Relaxed surfaces of InAlSiSe4 (I222)

Miller indices refer to the conventional cell with roughly a = 8.4 Å, b = 8.4 Å, c = 6.1 Å. A slab's termination, or an adsorbate's site, needn't be the most stable one. Unless it was free, the lattice is the bulk crystal's, which may come from another functional.

A (100) slab (4 Al, 4 In, 16 Se and 4 Si atoms), relaxed in r2SCAN:
28
Lattice="6.0562 0 0 0 8.2647 0 0 0 29.2439" pbc="T T F"
Se 4.441 1.269 7.29
Se 1.615 6.996 7.29
Al 0 0 8.493
Si 3.028 0 8.541
In 3.028 4.132 8.732
Se 1.585 1.272 9.806
Se 4.471 6.993 9.806
Se 4.61 2.87 11.324
Se 1.446 5.394 11.324
In 0 0 12.48
Si 0 4.132 12.586
Al 3.028 4.132 12.625
Se 1.418 2.861 13.851
Se 4.639 5.404 13.851
Se 4.446 1.271 15.392
Se 1.611 6.993 15.392
Al 0 0 16.619
Si 3.028 0 16.658
In 3.028 4.132 16.764
Se 1.582 1.262 17.92
Se 4.474 7.003 17.92
Se 4.613 2.86 19.438
Se 1.443 5.404 19.438
In 0 0 20.512
Si 0 4.132 20.703
Al 3.028 4.132 20.751
Se 1.413 2.864 21.954
Se 4.643 5.401 21.954

A (010) slab (4 Al, 4 In, 16 Se and 4 Si atoms), relaxed in r2SCAN:
28
Lattice="6.0562 0 0 0 8.2576 0 0 0 29.262" pbc="T T F"
Se 4.47 2.866 7.31
Se 1.586 5.391 7.31
Si 3.028 4.129 8.526
Al 0 4.129 8.563
In 0 0 8.729
Se 1.608 2.854 9.83
Se 4.449 5.403 9.83
Se 4.64 1.264 11.311
Se 1.416 6.994 11.311
In 3.028 4.129 12.487
Si 0 0 12.608
Al 3.028 0 12.569
Se 1.444 1.263 13.844
Se 4.612 6.995 13.844
Se 4.472 2.866 15.418
Se 1.584 5.392 15.418
Al 0 4.129 16.693
Si 3.028 4.129 16.654
In 0 0 16.775
Se 1.612 2.865 17.951
Se 4.444 5.393 17.951
Se 4.636 1.274 19.432
Se 1.42 6.983 19.432
In 3.028 4.129 20.533
Si 0 0 20.736
Al 3.028 0 20.699
Se 1.442 1.263 21.952
Se 4.614 6.995 21.952

A (110) slab (6 Al, 6 In, 24 Se and 6 Si atoms), relaxed in r2SCAN:
42
Lattice="6.0562 0 0 0 11.683 0 0 0 31.8645" pbc="T T F"
In 5.994 11.661 7.777
Se 4.595 2.842 8.37
Se 1.649 8.892 8.401
Al 2.987 2.927 10.135
Se 1.376 4.685 10.097
Se 4.524 7.019 10.073
Se 1.38 1.112 10.215
Si 5.998 2.918 10.168
Al 0.075 8.777 10.2
Si 3.085 8.782 10.166
Se 4.532 10.588 10.286
Se 4.562 2.948 11.946
Se 1.678 8.725 11.978
In 6.044 5.851 12.891
In 3.015 11.677 13.199
Se 1.56 2.902 14.145
Se 4.655 8.802 14.146
Si 2.992 2.928 15.932
Al 6.021 2.928 15.932
Se 4.423 4.717 15.891
Se 1.459 6.98 15.889
Si 0.03 8.77 15.932
Al 3.055 8.77 15.932
Se 4.423 1.14 15.974
Se 1.459 10.56 15.975
Se 1.56 2.955 17.72
Se 4.655 8.737 17.719
In 3.015 5.863 18.666
In 6.044 0.005 18.973
Se 4.562 2.909 19.918
Se 1.678 8.814 19.887
Se 1.38 4.745 21.649
Se 4.532 6.951 21.578
Al 2.987 2.929 21.73
Si 5.998 2.938 21.697
Al 0.075 8.763 21.664
Si 3.085 8.757 21.699
Se 1.376 1.171 21.767
Se 4.524 10.52 21.792
Se 4.595 3.015 23.495
Se 1.649 8.648 23.464
In 5.994 5.879 24.087

A (110) slab (8 Al, 8 In, 32 Se and 8 Si atoms), relaxed in r2SCAN with the first 22 atoms held:
56
Lattice="6.0562 0 0 0 11.683 0 0 0 37.706" pbc="T T F"
Se 4.456 1.145 15.93
Al 0 2.928 15.932
Si 3.028 2.928 15.932
Se 4.456 4.711 15.934
Se 1.428 6.987 15.93
Si 0 8.77 15.932
Al 3.028 8.77 15.932
Se 1.428 10.553 15.934
Se 1.6 2.932 17.715
Se 4.628 8.773 17.715
In 0 0.01 18.853
In 3.028 5.851 18.853
Se 4.628 2.93 19.991
Se 1.6 8.771 19.991
Se 1.428 1.15 21.772
Si 0 2.933 21.774
Al 3.028 2.933 21.774
Se 1.428 4.716 21.776
Se 4.456 6.992 21.772
Al 0 8.775 21.774
Si 3.028 8.775 21.774
Se 4.456 10.558 21.776
In 5.967 11.667 7.775
Se 4.609 2.849 8.369
Se 1.646 8.895 8.401
Al 3.001 2.931 10.135
Se 1.389 4.687 10.105
Se 4.52 7.02 10.071
Se 1.392 1.116 10.207
Si 6.011 2.922 10.169
Al 0.072 8.774 10.199
Si 3.08 8.78 10.166
Se 4.528 10.587 10.292
Se 4.575 2.943 11.948
Se 1.673 8.722 11.977
In 6.034 5.846 12.933
In 3.002 11.678 13.158
Se 1.596 2.922 14.145
Se 4.626 8.782 14.145
Se 4.624 2.94 23.561
Se 1.598 8.763 23.561
In 6.031 5.866 24.548
In 3.006 0.016 24.773
Se 4.701 8.822 25.729
Se 1.547 2.918 25.758
Se 1.5 6.958 27.414
Si 2.983 2.939 27.537
Se 4.42 4.746 27.499
Si 0.052 8.764 27.541
Al 3.1 8.77 27.507
Se 4.417 1.175 27.601
Al 6.029 2.931 27.571
Se 1.492 10.525 27.635
Se 1.581 3.012 29.337
Se 4.674 8.649 29.305
In 2.939 5.878 29.931
